Relaxed structures from a DFT study of CH adsorbed on Al/Ni-terminated NiAl(110)

They can include metastable forms and reference structures, such as a clean host or a free molecule. Learned potentials proposed many of the starting structures, and made any amorphous part.

A slab (Al32CHNi32), relaxed in rev-vdW-DF2 with the first 32 atoms held:
66
Lattice="9.9787 0 0 -3.3262 9.408 0 0 0 22.5" pbc="T T F"
Ni 0 0 6
Al 2.495 0 6
Ni 4.989 0 6
Al 7.484 0 6
Al -0.832 2.352 6
Ni 1.663 2.352 6
Al 4.158 2.352 6
Ni 6.652 2.352 6
Ni -1.663 4.704 6
Al 0.832 4.704 6
Ni 3.326 4.704 6
Al 5.821 4.704 6
Al -2.495 7.056 6
Ni 0 7.056 6
Al 2.495 7.056 6
Ni 4.989 7.056 6
Al 0.832 1.176 8.037
Ni 3.326 1.176 8.037
Al 5.821 1.176 8.037
Ni 8.316 1.176 8.037
Ni 0 3.528 8.037
Al 2.495 3.528 8.037
Ni 4.989 3.528 8.037
Al 7.484 3.528 8.037
Al -0.832 5.88 8.037
Ni 1.663 5.88 8.037
Al 4.158 5.88 8.037
Ni 6.653 5.88 8.037
Ni -1.663 8.232 8.037
Al 0.832 8.232 8.037
Ni 3.326 8.232 8.037
Al 5.821 8.232 8.037
Al 2.494 0 10.035
Ni 9.965 0.01 10.022
Al 4.152 2.344 10.045
Ni 1.648 2.36 10.022
Al 9.138 2.358 10.038
Ni 0.014 7.047 10.022
Al 2.503 7.05 10.038
Al -2.49 7.063 10.047
Ni 1.675 9.396 10.022
Al 7.484 0 10.066
Ni 6.659 2.377 10.054
Al 0.832 4.704 10.066
Ni 3.348 4.719 10.054
Al 5.821 4.704 10.115
Ni 8.294 4.689 10.053
Ni 4.982 7.031 10.053
Ni 3.297 1.135 11.967
Ni 8.301 1.232 11.978
Ni -0.062 3.521 11.978
Ni 1.722 5.886 11.978
Ni 3.339 8.173 11.978
Ni -1.636 8.271 11.968
Ni 4.81 3.274 12.145
Ni 6.831 6.133 12.146
Al 5.825 1.09 12.168
Al 0.819 1.185 12.168
Al 2.412 3.504 12.168
Al 7.412 3.578 12.203
Al 4.228 5.83 12.203
Al -0.75 5.904 12.167
Al 0.844 8.223 12.168
Al 5.816 8.318 12.168
C 5.82 4.703 12.985
H 5.82 4.703 14.092

A slab (Al32CHNi32), relaxed in rev-vdW-DF2 with the first 32 atoms held:
66
Lattice="9.9787 0 0 -3.3262 9.408 0 0 0 22.5" pbc="T T F"
Ni 0 0 6
Al 2.495 0 6
Ni 4.989 0 6
Al 7.484 0 6
Al -0.832 2.352 6
Ni 1.663 2.352 6
Al 4.158 2.352 6
Ni 6.652 2.352 6
Ni -1.663 4.704 6
Al 0.832 4.704 6
Ni 3.326 4.704 6
Al 5.821 4.704 6
Al -2.495 7.056 6
Ni 0 7.056 6
Al 2.495 7.056 6
Ni 4.989 7.056 6
Al 0.832 1.176 8.037
Ni 3.326 1.176 8.037
Al 5.821 1.176 8.037
Ni 8.316 1.176 8.037
Ni 0 3.528 8.037
Al 2.495 3.528 8.037
Ni 4.989 3.528 8.037
Al 7.484 3.528 8.037
Al -0.832 5.88 8.037
Ni 1.663 5.88 8.037
Al 4.158 5.88 8.037
Ni 6.653 5.88 8.037
Ni -1.663 8.232 8.037
Al 0.832 8.232 8.037
Ni 3.326 8.232 8.037
Al 5.821 8.232 8.037
Ni 0 0 9.98
Ni 4.989 0 10.043
Ni 1.679 2.376 10.035
Al 4.187 2.36 10.032
Ni -1.663 4.704 10.043
Al 0.829 4.735 10.032
Ni 3.326 4.704 10.02
Al 5.823 4.673 10.032
Al 2.465 7.048 10.032
Ni 4.973 7.033 10.035
Al 2.48 0.017 10.095
Al -0.811 2.344 10.096
Ni 6.699 2.319 10.057
Ni -0.047 7.089 10.056
Al 7.463 7.064 10.095
Al 4.173 9.391 10.096
Ni 3.425 1.254 11.961
Ni 5.025 3.503 11.977
Ni 0.04 3.648 11.961
Ni 6.612 5.76 11.961
Ni 1.626 5.906 11.978
Ni 3.226 8.154 11.962
Ni 8.432 1.093 12.08
Ni -1.78 8.315 12.079
Al 5.884 1.152 12.163
Al 0.983 1.393 12.191
Al 7.528 3.476 12.163
Al 2.537 3.588 12.184
Al 4.115 5.82 12.184
Al -0.877 5.933 12.163
Al 5.668 8.016 12.192
Al 0.767 8.257 12.163
C -0.001 0.002 13.111
H -0.001 0 14.212
